Relaxed structures from a DFT study of one CO2 molecule in organosilicate glass (SiCOH) with two methyl groups to three Si (modelled as Si27C18O45H54)

They can include metastable forms, forms that only their symmetry keeps from distorting, and reference structures, such as a clean host or a free molecule. Many lattices were held, and may come from another functional. Learned potentials proposed many of the starting structures, and made any amorphous part.

A cell of the film with one added CO2 (19 C, 54 H, 47 O and 27 Si atoms), relaxed in r2SCAN+rVV10:
147
Lattice="12.1381 -0.1756 0.0355 -0.1779 12.2876 0.3125 0.0369 0.3095 12.2571" pbc="T T T"
O 12.077 0.616 0.176
O 1.175 7.19 0.21
H 10.847 5.09 0.364
Si 0.395 11.605 0.355
H 4.044 9.563 0.49
C 4.493 10.565 0.483
H 9.302 3.09 0.622
O 1.945 11.706 0.712
C 9.865 2.183 0.847
H 5.491 10.497 0.924
H 9.152 1.367 1.018
O 4.118 0.97 1.09
O 7.166 4.425 1.076
Si 10.749 9.16 1.182
Si 5.53 1.712 1.279
H 12.061 4.194 1.277
C 11.418 5.077 1.297
O 4.659 6.648 1.258
O 11.752 10.432 1.404
Si 3.399 11.714 1.405
Si 0.264 6.776 1.498
H 8.652 10.368 1.529
H 8.418 8.621 1.661
O 6.64 0.624 1.762
H 10.398 2.353 1.788
O 11.414 7.848 1.853
C 9.096 9.444 1.91
H 10.707 4.963 2.123
O 5.485 2.9 2.389
Si 6.625 4.069 2.594
O 1.235 6.545 2.779
Si 5.041 6.664 2.823
H 9.131 9.518 3.001
O 3.267 11.313 2.971
O 5.936 7.978 3.133
O 5.902 5.367 3.23
O 6.488 10.537 3.167
O 8.609 -0.023 3.338
H 11.708 0.005 3.266
H 8.51 2.661 3.327
O 2.31 8.892 3.313
Si 6.841 12.098 3.419
H 0.056 2.432 3.515
H 1.524 3.413 3.637
C 7.988 3.547 3.699
O 3.697 6.669 3.717
H 8.72 4.355 3.81
Si 2.224 7.335 3.771
H 11.175 10.598 3.888
Si 3.049 10.136 4.045
Si 5.969 9.291 4.066
C 0.628 3.089 4.177
C 11.143 11.597 4.329
O 6.187 0.343 4.39
H 0.026 3.98 4.384
H 10.913 6.161 4.402
O 4.484 9.624 4.606
H 7.601 3.308 4.694
H 10.826 7.873 4.825
Si 9.46 12.027 4.901
C 10.939 6.865 5.24
H 11.833 11.597 5.177
O 1.678 7.265 5.281
O 6.957 9.081 5.324
O 2.184 10.665 5.291
O 1.996 0.931 5.4
O 9.61 1.125 5.444
Si 1.093 2.228 5.739
O 8.894 10.803 5.815
H 10.071 6.666 5.878
Si 5.807 0.158 5.974
H 10.134 4.098 6.237
Si 0.364 6.9 6.165
H 5.649 2.554 6.409
Si 2.465 11.876 6.352
Si 7.606 10.06 6.468
O 4.071 12.069 6.459
O 11.921 1.581 6.626
O 1.993 3.185 6.703
O 0.558 5.381 6.71
Si 10.31 1.714 6.794
H 3.765 5.602 6.823
C 6.159 1.711 6.888
H 7.233 1.917 6.918
O 6.5 11.191 6.877
C 9.818 3.465 7.071
H 8.736 3.578 7.196
O 0.334 7.908 7.438
Si 1.686 4.541 7.542
H 9.069 8.561 7.678
C 3.256 5.468 7.783
O 4.566 8.763 7.833
H 5.793 1.635 7.917
C 8.111 9.041 7.905
H 0.619 11.469 7.879
O 9.819 0.772 8.018
H 10.309 3.841 7.975
C 1.71 11.471 7.971
H 7.374 8.256 8.098
H 3.09 6.46 8.212
H 2 10.479 8.329
H 3.932 4.92 8.451
C 4.622 9.656 8.584
H 1.98 12.202 8.739
H 8.252 9.635 8.813
O 0.959 4.153 8.944
H 9.88 6.7 8.855
Si -0.02 7.902 9.018
O 4.677 10.541 9.346
H 11.076 5.522 9.426
O 11.695 9.255 9.397
Si 9.533 0.318 9.542
C 10.756 6.566 9.499
H 7.008 11.948 9.518
H 7.228 4.079 9.575
O 1.338 7.517 9.833
C 7.736 0.277 9.924
H 7.299 1.28 9.914
O 9.962 11.107 10.046
H 2.263 1.652 10.234
H 6.411 7.706 10.215
H 3.49 2.931 10.318
H 8.187 5.302 10.417
O 10.299 1.343 10.535
Si 1.236 3.858 10.515
C 7.747 4.305 10.515
H 10.437 6.759 10.531
H 8.561 3.583 10.628
Si 11.173 10.194 10.585
C 2.537 2.586 10.737
O 0.236 11.322 11.105
O 11.954 3.25 11.216
O 1.686 5.254 11.219
Si 1.934 6.846 11.174
O 3.519 7.156 11.186
H 7.392 12.149 11.237
C 6.263 7.869 11.288
H 6.037 8.928 11.445
O 5.273 5.214 11.594
H 4.623 11.185 11.695
Si 11.084 2.005 11.787
H 2.706 2.363 11.792
H 7.212 7.65 11.791
O 10.652 9.262 11.816
Si 6.549 4.241 11.905
Si 4.918 6.779 11.914
O 6.025 2.703 12.13

A cell of the film with one added CO2 (19 C, 54 H, 47 O and 27 Si atoms), relaxed in r2SCAN+rVV10:
147
Lattice="12.1381 -0.1756 0.0355 -0.1779 12.2876 0.3125 0.0369 0.3095 12.2571" pbc="T T T"
O 1.098 7.375 0.304
H 10.777 5.185 0.369
C 4.366 10.518 0.415
H 3.875 9.538 0.48
O 1.9 11.85 0.603
H 9.179 3.069 0.737
H 5.371 10.426 0.835
C 9.778 2.174 0.927
O 4.167 0.971 0.977
O 7.064 4.528 1.04
Si 10.666 9.306 1.008
H 9.099 1.348 1.158
Si 5.57 1.716 1.209
O 4.563 6.728 1.218
O 11.733 10.52 1.249
H 8.642 10.672 1.231
C 11.293 5.221 1.333
H 8.271 8.943 1.3
Si 3.347 11.758 1.31
H 11.937 4.341 1.395
Si 0.11 6.944 1.534
C 8.99 9.707 1.615
O 6.689 0.625 1.669
H 10.381 2.366 1.82
O 11.201 7.992 1.785
H 10.533 5.151 2.119
O 5.506 2.876 2.349
Si 6.536 4.142 2.552
H 8.957 9.752 2.706
Si 4.904 6.718 2.788
O 1.023 6.76 2.862
O 3.175 11.388 2.88
O 5.843 7.993 3.136
O 6.477 10.531 3.063
O 5.692 5.372 3.185
Si 6.832 12.09 3.338
O 8.578 -0.023 3.369
H 8.434 2.825 3.448
H 11.461 12.113 3.449
O 2.162 9.051 3.464
H 8.7 4.576 3.558
C 7.95 3.783 3.659
O 3.546 6.793 3.653
Si 2.091 7.473 3.829
H 11.048 10.45 3.853
H 1.066 1.271 4.014
Si 5.917 9.34 4.013
Si 3.003 10.305 4.051
O 6.09 0.313 4.252
H 1.008 3.017 4.346
C 11.099 11.467 4.253
H 2.545 2.147 4.418
H 10.916 5.857 4.429
C 1.474 2.068 4.638
O 4.448 9.751 4.555
H 7.62 3.78 4.701
H 10.805 7.59 4.761
Si 9.471 11.997 4.896
H 11.843 11.456 5.057
C 10.92 6.605 5.227
O 6.902 9.145 5.277
O 2.272 10.971 5.317
O 9.733 1.104 5.417
O 1.619 7.293 5.355
O 8.886 10.806 5.842
Si 5.88 0.281 5.877
H 10.048 6.428 5.864
H 7.472 2.069 5.997
H 10.106 4.075 6.01
O 4.31 0.138 6.2
Si 0.338 6.708 6.174
Si 1.238 1.778 6.443
H 5.858 2.674 6.415
Si 7.553 10.1 6.442
C 6.559 1.845 6.551
O 0.693 5.173 6.59
Si 10.221 1.772 6.825
O 6.476 11.268 6.808
Si 2.768 11.568 6.764
O 1.826 0.345 6.935
O 11.825 1.615 6.947
C 9.773 3.552 6.91
H 8.698 3.712 7.031
H 3.831 5.435 6.979
O 2.031 2.962 7.242
O 0.195 7.641 7.491
H 6.826 1.778 7.607
H 8.765 8.359 7.581
Si 1.689 4.486 7.692
H 3.89 9.626 7.714
H 10.289 4.005 7.765
C 3.233 5.468 7.896
C 7.974 9.054 7.881
H 2.135 9.513 7.902
O 9.493 0.952 8.021
C 2.987 10.196 7.96
H 2.997 6.516 8.108
H 7.109 8.469 8.205
H 3.848 5.085 8.717
H 8.346 9.64 8.726
H 9.677 6.847 8.972
H 3.07 10.557 8.988
O 4.963 2.78 9.059
O 0.818 4.418 9.066
Si 11.973 7.725 9.078
C 4.613 1.678 9.23
O 11.67 9.323 9.22
O 4.276 0.573 9.402
Si 9.371 0.351 9.515
H 7.191 4.203 9.541
H 6.881 11.832 9.504
H 10.794 5.643 9.631
C 10.54 6.707 9.631
O 1.165 7.573 9.916
O 9.981 11.216 9.87
H 7.117 1.061 10.125
H 6.229 7.667 10.119
H 2.172 1.883 10.347
C 7.428 12.381 10.277
H 8.068 5.481 10.398
Si 11.184 10.291 10.408
C 7.682 4.461 10.486
O 10.048 1.383 10.565
H 8.535 3.787 10.616
Si 0.982 4.023 10.632
H 10.233 6.994 10.642
H 3.265 3.242 10.758
O 0.248 11.408 10.949
C 2.289 2.787 10.954
O 11.658 3.361 11.185
O 3.361 7.135 11.19
C 6.117 7.857 11.19
H 7.345 11.823 11.217
Si 1.763 6.941 11.267
H 5.906 8.921 11.327
O 1.378 5.384 11.427
O 5.141 5.22 11.589
O 10.655 9.363 11.644
H 4.481 11.092 11.613
H 7.077 7.638 11.673
Si 10.899 2.05 11.77
Si 6.479 4.319 11.862
Si 4.784 6.793 11.879
H 2.281 2.488 12.004
O 6.051 2.746 12.074
O 12.033 1.001 12.277
Si 0.4 12.012 12.458

A cell of the film with one added CO2 (19 C, 54 H, 47 O and 27 Si atoms), relaxed in r2SCAN+rVV10:
147
Lattice="12.1381 -0.1756 0.0355 -0.1779 12.2876 0.3125 0.0369 0.3095 12.2571" pbc="T T T"
O 1.18 7.319 0.192
H 10.854 5.172 0.254
C 4.738 10.749 0.404
O 2.106 11.727 0.409
H 9.409 3.064 0.679
C 10.044 2.193 0.866
O 4.126 1.108 0.974
Si 10.748 9.396 0.99
H 9.39 1.338 1.077
H 5.496 10.403 1.111
O 7.113 4.593 1.18
C 11.369 5.216 1.217
O 11.884 10.556 1.204
Si 3.493 11.826 1.222
Si 5.528 1.833 1.286
H 12.037 4.353 1.273
O 4.569 6.766 1.321
Si 0.175 6.943 1.419
H 8.36 9.121 1.352
H 8.811 10.828 1.468
O 11.284 8.013 1.637
C 9.123 9.811 1.729
O 6.586 0.723 1.831
H 10.622 2.395 1.773
H 10.614 5.119 2.005
O 5.41 3.011 2.401
Si 6.516 4.202 2.667
O 1.054 6.758 2.774
H 9.121 9.736 2.818
O 3.262 11.398 2.763
Si 4.906 6.784 2.894
O 6.442 10.634 3.247
H 8.452 2.85 3.34
O 5.742 5.471 3.313
O 5.803 8.09 3.251
O 2.188 9.065 3.283
O 8.552 0.085 3.422
H 11.342 11.908 3.526
Si 6.788 12.203 3.49
O 3.528 6.818 3.738
C 7.868 3.666 3.777
Si 2.069 7.519 3.764
H 0.206 1.697 3.939
Si 2.945 10.343 3.923
H 1.922 2.126 3.991
H 8.547 4.502 3.978
Si 5.833 9.43 4.148
H 10.873 10.351 4.196
H 0.696 3.364 4.302
H 10.812 6.022 4.359
C 10.973 11.416 4.43
O 6.135 0.45 4.458
C 0.947 2.308 4.458
O 4.329 9.822 4.606
H 7.474 3.315 4.734
H 10.721 7.743 4.745
Si 9.367 12.088 5.007
O 2.063 11.05 5.06
C 10.829 6.744 5.182
H 11.743 11.499 5.201
O 1.502 7.47 5.27
O 9.68 1.222 5.471
O 6.741 9.239 5.468
H 9.96 6.559 5.82
Si 5.675 0.338 6.028
H 9.995 4.238 6.022
O 8.665 10.987 5.978
Si 0.263 6.809 6.099
Si 1.019 1.958 6.267
H 5.566 2.745 6.422
O 0.656 5.264 6.428
O 3.914 12.345 6.401
Si 2.468 11.627 6.54
O 1.561 0.47 6.61
H 3.764 5.58 6.579
Si 7.385 10.22 6.617
C 6.052 1.897 6.917
Si 10.102 1.955 6.863
C 9.586 3.719 6.892
H 8.503 3.866 6.906
O 11.709 1.888 7.03
H 7.128 2.078 6.965
O 2.004 3.055 6.968
O 6.272 11.35 7.023
H 1.532 9.618 7.425
Si 1.715 4.574 7.471
O 0.143 7.641 7.482
C 3.293 5.519 7.566
H 3.277 9.575 7.624
H 8.783 8.595 7.717
C 2.397 10.221 7.711
H 10.012 4.189 7.787
H 5.67 1.843 7.942
H 3.12 6.54 7.924
C 7.901 9.169 8.025
O 9.389 1.142 8.075
H 3.999 5.037 8.252
H 7.105 8.469 8.291
H 2.254 10.516 8.754
O 0.948 4.525 8.908
H 8.177 9.748 8.91
H 9.792 6.818 9.123
Si -0.071 7.879 9.064
O 11.716 9.287 9.256
Si 9.506 0.443 9.527
O 5.075 9.931 9.496
C 4.68 11.03 9.491
O 4.287 12.132 9.506
H 7.31 4.249 9.676
O 10.125 11.316 9.674
H 7.079 11.835 9.743
H 10.919 5.623 9.788
C 10.676 6.689 9.758
O 1.338 7.574 9.823
H 2.257 1.859 9.894
H 3.488 3.121 10.062
Si 11.224 10.351 10.35
H 7.274 1.038 10.395
Si 1.254 4.037 10.431
H 6.59 7.793 10.44
O 10.335 1.413 10.52
C 2.549 2.739 10.48
H 8.177 5.536 10.526
C 7.642 12.401 10.492
C 7.788 4.519 10.625
H 8.635 3.843 10.772
H 10.402 7.021 10.766
O 0.327 11.421 10.877
O 11.976 3.377 11.113
Si 1.96 6.952 11.178
O 3.543 7.286 11.202
O 1.732 5.355 11.264
H 7.685 11.807 11.412
H 2.754 2.419 11.504
C 6.359 7.904 11.503
O 10.589 9.552 11.623
Si 11.192 2.091 11.715
O 5.242 5.311 11.671
H 6.217 8.968 11.704
H 5.294 11.598 11.865
Si 6.561 4.397 11.984
Si 4.906 6.884 11.988
H 7.231 7.565 12.076
O 0.176 1.212 12.204
O 6.119 2.829 12.176
H 4.274 10.186 12.228
Si 0.572 12.004 12.379

A cell of the film (18 C, 54 H, 45 O and 27 Si atoms), relaxed in r2SCAN+rVV10:
144
Lattice="12.1381 -0.1756 0.0355 -0.1779 12.2876 0.3125 0.0369 0.3095 12.2571" pbc="T T T"
H 10.825 5.134 0.305
C 4.434 10.608 0.529
H 9.269 3.147 0.612
H 3.975 9.613 0.569
O 1.926 11.833 0.644
C 9.829 2.228 0.801
H 9.111 1.418 0.97
Si 10.665 9.315 0.997
H 5.435 10.546 0.964
O 4.127 1.047 1.055
O 7.106 4.555 1.089
O 4.629 6.807 1.226
Si 5.524 1.811 1.275
H 12.005 4.311 1.324
C 11.344 5.179 1.267
O 11.727 10.531 1.259
H 8.626 10.633 1.336
Si 0.144 6.913 1.443
H 8.288 8.895 1.354
Si 3.351 11.816 1.395
H 10.387 2.369 1.733
O 11.241 7.967 1.683
C 9 9.662 1.676
O 6.654 0.751 1.777
H 10.589 5.091 2.056
O 5.427 3.005 2.377
Si 6.537 4.201 2.596
O 1.072 6.757 2.767
Si 4.952 6.81 2.801
H 8.996 9.673 2.769
O 3.14 11.471 2.969
O 5.78 5.492 3.217
O 5.846 8.116 3.157
O 6.426 10.681 3.209
O 8.653 0.017 3.314
H 8.472 2.858 3.308
O 2.173 9.072 3.353
Si 6.873 12.225 3.43
H 11.48 11.867 3.499
O 3.574 6.835 3.639
C 7.896 3.695 3.715
Si 2.103 7.499 3.752
H 0.629 1.411 3.947
H 8.582 4.532 3.888
Si 5.874 9.433 4.086
Si 2.94 10.31 4.063
H 10.947 10.295 4.075
H 2.256 2.07 4.162
H 0.853 3.14 4.284
O 6.311 0.549 4.42
H 10.892 5.969 4.355
C 11.067 11.344 4.365
C 1.22 2.132 4.514
O 4.38 9.779 4.599
H 7.498 3.381 4.684
H 10.783 7.696 4.713
Si 9.46 12.032 4.911
C 10.897 6.704 5.165
H 11.805 11.367 5.173
O 1.594 7.365 5.271
O 2.129 10.85 5.344
O 9.77 1.168 5.373
O 6.823 9.214 5.372
H 10.025 6.52 5.8
O 4.202 0.128 5.929
O 8.75 10.943 5.891
Si 5.797 0.365 5.963
H 10.132 4.155 6.02
Si 0.319 6.789 6.104
Si 1.154 1.86 6.335
H 5.722 2.753 6.486
O 0.665 5.247 6.499
Si 7.456 10.2 6.523
Si 2.681 11.613 6.688
O 1.747 0.421 6.796
Si 10.187 1.847 6.795
H 8.61 3.769 6.843
H 3.79 5.543 6.752
C 9.692 3.615 6.862
O 6.344 11.331 6.913
O 11.789 1.741 6.98
C 6.151 1.864 6.962
O 2.033 3.035 7.048
H 7.222 2.013 7.111
O 0.194 7.699 7.438
Si 1.701 4.542 7.551
H 8.719 8.471 7.631
C 3.268 5.497 7.714
H 3.727 9.676 7.747
H 10.09 4.058 7.782
H 5.686 1.762 7.949
O 9.444 1.003 7.97
H 3.073 6.524 8.043
C 7.927 9.157 7.95
C 2.997 10.432 8.054
H 7.072 8.56 8.278
H 2.075 9.922 8.346
H 3.938 5.032 8.446
H 8.305 9.736 8.797
H 3.386 10.948 8.938
O 0.883 4.456 8.956
H 9.727 6.891 9.009
Si 12.043 7.719 9.05
O 11.765 9.312 9.262
Si 9.452 0.389 9.467
H 7.199 4.21 9.584
H 10.845 5.644 9.595
C 10.612 6.713 9.63
H 6.977 11.817 9.599
O 1.264 7.5 9.815
O 10.096 11.27 9.753
H 2.121 1.781 10.023
H 7.204 1.045 10.207
H 3.373 3.028 10.174
H 6.369 7.732 10.164
C 7.546 12.384 10.344
H 8.143 5.442 10.432
Si 11.228 10.319 10.393
O 10.203 1.429 10.458
Si 1.149 3.986 10.489
C 7.711 4.441 10.525
C 2.423 2.67 10.589
H 8.531 3.726 10.639
H 10.35 6.982 10.659
O 0.296 11.405 10.971
O 11.85 3.357 11.138
Si 1.872 6.901 11.182
O 3.453 7.224 11.173
C 6.206 7.942 11.225
O 1.634 5.308 11.311
H 5.975 9.006 11.33
H 7.531 11.822 11.285
H 2.611 2.373 11.624
O 5.215 5.302 11.606
O 10.598 9.45 11.624
Si 11.014 2.084 11.698
H 4.564 11.196 11.73
H 7.149 7.748 11.751
Si 6.512 4.357 11.912
Si 4.863 6.875 11.887
O 6.024 2.805 12.129
O 12.085 1.011 12.28
O 1.146 7.61 12.443
Si 0.429 12.011 12.481

A cell of the film with one added CO2 (19 C, 54 H, 47 O and 27 Si atoms), relaxed in r2SCAN+rVV10:
147
Lattice="12.2926 -0.1886 -0.4651 -0.1906 12.2777 -0.1508 -0.4662 -0.141 12.1896" pbc="T T T"
Si 8.966 2.136 -0.367
C 3.063 7.051 -0.208
O 5.131 8.954 -0.15
O 11.065 10.465 -0.246
Si 5.022 0.528 0.045
O 10.478 2.592 0.029
Si 2.153 11.369 -0.048
H 8.985 5.227 0.058
H 3.756 6.314 0.214
H 2.06 6.811 0.156
O 0.796 2.397 0.29
H 10.724 5.291 0.334
Si 3.586 8.736 0.292
H 8.734 12.109 0.348
O 3.556 0.07 0.554
O 5.436 3.655 0.607
Si 11.805 2.06 0.81
O 7.947 2.741 0.759
C 9.756 5.579 0.752
Si 9.617 7.386 0.94
O 7.125 10.232 0.986
Si 11.837 11.212 0.956
O 11.604 0.485 1.157
O 1.139 11.253 1.199
O 5.864 1.162 1.286
Si 6.472 2.682 1.408
O 8.109 7.809 1.412
H 9.618 5.044 1.694
O 3.427 8.977 1.881
O 10.655 7.998 2.063
Si 7.647 9.2 2.119
C 12.081 3.007 2.365
O 11.47 10.523 2.369
H -0.057 4.262 2.631
O 8.958 9.83 2.847
H 7.423 0.099 2.93
O 6.565 3.126 2.946
H 1.876 6.441 2.862
H 0.73 7.79 2.933
H 2.598 0.462 2.983
H 11.221 2.914 3.037
Si 10.518 9.355 2.977
H 3.549 3.444 3.077
O 6.483 8.957 3.189
H 0.673 2.814 3.351
C 1.618 7.358 3.404
Si 3.06 8.499 3.389
H 4.13 5.039 3.602
H 9.024 4.492 3.796
C 4.018 3.991 3.904
C 7.65 0.182 3.996
C 2.364 0.37 4.046
O 4.334 7.672 3.983
H 8.28 1.067 4.143
H 8.042 11.583 4.136
H 1.293 0.163 4.151
Si 5.661 3.267 4.309
O 2.778 9.832 4.273
H 9.712 5.992 4.442
O 6.733 6.624 4.367
H 1.352 7.066 4.426
Si 5.88 8.007 4.364
O 4.776 11.555 4.378
H 2.579 1.323 4.54
C 9.124 5.105 4.699
C 10.993 9.079 4.728
Si 3.187 11.349 4.705
H 3.34 3.955 4.763
Si 6.133 0.304 5.016
O 5.495 1.806 4.988
H 10.41 8.277 5.19
O 6.514 4.189 5.338
Si 7.445 5.524 5.33
H -0.236 9.018 5.272
H 10.82 9.995 5.303
H 9.688 4.525 5.438
C 5.937 8.846 5.987
H 5.308 9.738 5.961
H 6.95 9.155 6.256
O 2.982 11.475 6.311
O 6.537 -0.039 6.553
H 8.438 2.248 6.637
O 1.315 2.403 6.69
H 4.484 5.26 6.696
O 7.505 6.118 6.833
H 5.572 8.19 6.783
C 0.648 3.291 7.054
H 11.86 0.311 7.255
H 3.658 3.819 7.314
O -0.025 4.182 7.404
C 8.881 2.259 7.639
C 4.085 4.788 7.598
H 9.509 1.368 7.742
H 9.527 3.139 7.714
H 3.243 8.728 7.748
H 11.796 10.945 7.738
H 1.579 9.296 7.94
Si 3.172 11.167 7.885
H 3.28 5.42 7.99
Si 6.22 11.844 7.954
C 11.943 -0.275 8.175
C 2.612 9.455 8.271
O 7.286 10.671 8.289
O 4.732 11.336 8.303
H 9.956 5.844 8.419
Si 7.588 6.468 8.416
O 6.438 3.392 8.466
O 7.605 8.081 8.563
H 11.028 -0.141 8.763
O 2.512 0.007 8.856
Si 7.536 2.287 8.901
Si 5.379 4.545 8.884
O 6.794 0.846 9.012
C 9.126 5.751 9.13
O 6.231 5.914 9.14
H 11.409 7.726 9.294
H 2.662 9.248 9.344
Si 7.691 9.498 9.314
H 9.009 4.694 9.378
Si 1.138 0.374 9.622
O 9.216 9.757 9.793
H 11.398 4.032 9.914
H 0.604 5.06 9.94
O 1.14 1.969 9.964
C 11.719 8.46 10.044
H 0.001 9.433 10.011
H 9.408 6.267 10.051
O 4.634 4.112 10.26
O 8.118 2.663 10.382
O 6.706 9.495 10.586
C 0.103 4.499 10.735
H 2.607 6.785 10.894
Si 10.24 9.141 10.895
O 0.892 11.821 10.873
H 9.208 -0.21 11.09
O 4.405 1.577 11.129
H 7.455 -0.104 11.236
Si 1.048 3.001 11.227
H 0.1 8.149 11.211
Si 4.131 3.164 11.443
O 5.117 11.381 11.471
H -0.026 5.173 11.589
C 8.395 0.175 11.712
O 2.556 3.401 11.697
O 9.467 7.957 11.7
O 2.245 9.764 11.745
Si 5.788 9.944 11.816

A cell of the film with one added CO2 (19 C, 54 H, 47 O and 27 Si atoms), relaxed in r2SCAN+rVV10:
147
Lattice="12.2926 -0.1886 -0.4651 -0.1906 12.2777 -0.1508 -0.4662 -0.141 12.1896" pbc="T T T"
O 11.066 10.494 -0.254
O 5.136 8.997 -0.168
Si 5.02 0.571 0.043
O 10.487 2.616 -0.007
H 8.953 5.274 0.04
Si 2.157 11.407 -0.049
H 2.063 6.856 0.141
H 3.757 6.356 0.212
O 0.809 2.435 0.311
H 10.69 5.313 0.335
Si 3.593 8.779 0.279
H 8.933 -0.145 0.467
O 3.56 0.103 0.562
O 5.464 3.7 0.598
C 9.721 5.616 0.742
Si 11.798 2.09 0.804
O 7.966 2.763 0.758
Si 9.602 7.425 0.926
Si 11.838 11.241 0.948
O 7.113 10.289 0.984
O 11.602 0.512 1.146
O 1.14 11.281 1.194
O 5.869 1.203 1.28
Si 6.489 2.717 1.402
O 8.096 7.863 1.391
H 9.564 5.085 1.683
O 3.439 9.026 1.867
O 10.64 8.029 2.053
Si 7.64 9.25 2.109
C 12.027 3.034 2.368
O 11.472 10.55 2.361
H -0.132 4.293 2.643
O 8.956 9.874 2.834
H 7.431 0.144 2.93
O 6.58 3.161 2.94
H 1.878 6.486 2.853
H 0.738 7.843 2.886
H 2.587 0.509 2.976
H 11.156 2.915 3.022
Si 10.511 9.388 2.967
H 3.549 3.463 3.059
O 6.481 9.006 3.184
H 0.618 2.859 3.369
C 1.615 7.413 3.377
Si 3.062 8.548 3.373
H 4.135 5.066 3.55
H 9.032 4.534 3.815
C 4.021 4.025 3.873
C 7.652 0.221 3.998
C 2.356 0.416 4.04
O 4.331 7.717 3.972
H 1.286 0.207 4.148
H 8.038 11.617 4.136
H 8.286 1.101 4.154
Si 5.663 3.308 4.294
O 2.777 9.879 4.257
O 6.733 6.673 4.357
H 1.333 7.138 4.399
Si 5.877 8.053 4.356
O 4.771 11.603 4.365
H 2.571 1.369 4.533
H 9.71 6.039 4.458
H 3.346 4.007 4.734
C 9.121 5.153 4.715
C 10.98 9.112 4.719
Si 3.183 11.395 4.694
Si 6.13 0.347 5.011
O 5.498 1.851 4.982
H 10.385 8.319 5.184
O 6.502 4.24 5.326
Si 7.435 5.572 5.327
H -0.253 9.037 5.267
H 10.817 10.032 5.291
H 9.679 4.578 5.462
C 5.929 8.891 5.98
H 5.303 9.786 5.95
H 6.941 9.197 6.254
O 2.977 11.518 6.301
O 6.525 -0.003 6.549
H 8.399 2.295 6.625
O 1.402 2.464 6.721
H 4.49 5.327 6.697
O 7.476 6.166 6.831
H 5.557 8.237 6.774
C 0.645 3.261 7.116
H 11.867 0.393 7.266
H 3.647 3.893 7.306
O -0.118 4.062 7.498
C 8.846 2.271 7.625
C 4.082 4.856 7.595
H 9.441 1.356 7.707
H 9.524 3.126 7.714
H 3.2 8.763 7.723
H 11.772 11.027 7.754
H 1.545 9.351 7.923
Si 3.161 11.201 7.875
H 3.282 5.495 7.986
Si 6.205 11.879 7.95
C 11.944 -0.192 8.188
C 2.58 9.495 8.252
O 7.288 10.722 8.289
O 4.724 11.346 8.292
H 9.947 5.888 8.391
Si 7.579 6.513 8.412
O 6.422 3.439 8.461
O 7.596 8.126 8.558
H 11.036 -0.034 8.779
O 2.516 0.048 8.851
Si 7.508 2.321 8.893
Si 5.369 4.596 8.884
O 6.75 0.888 9.01
C 9.123 5.79 9.107
O 6.23 5.958 9.151
H 9.004 4.731 9.344
H 11.416 7.764 9.281
H 2.629 9.281 9.324
Si 7.694 9.543 9.308
Si 1.151 0.429 9.63
O 9.223 9.791 9.778
H 11.402 4.063 9.941
O 1.175 2.021 9.986
H 0.599 5.107 9.971
H 9.413 6.295 10.033
C 11.724 8.496 10.035
H 0.005 9.472 10.004
O 4.618 4.157 10.255
O 8.102 2.696 10.37
O 6.718 9.545 10.587
C 0.104 4.538 10.763
H 2.619 6.824 10.885
Si 10.243 9.173 10.883
O 0.899 11.866 10.873
H 9.203 -0.179 11.053
O 4.391 1.623 11.133
H 7.452 -0.071 11.215
H 0.105 8.184 11.2
Si 1.062 3.048 11.253
Si 4.134 3.212 11.45
O 5.114 11.428 11.458
H -0.032 5.207 11.62
C 8.396 0.204 11.684
O 2.565 3.457 11.733
O 9.468 7.989 11.686
O 2.248 9.804 11.732
Si 8.502 2.022 11.803
Si 5.788 9.994 11.807
C 2.603 6.952 11.972
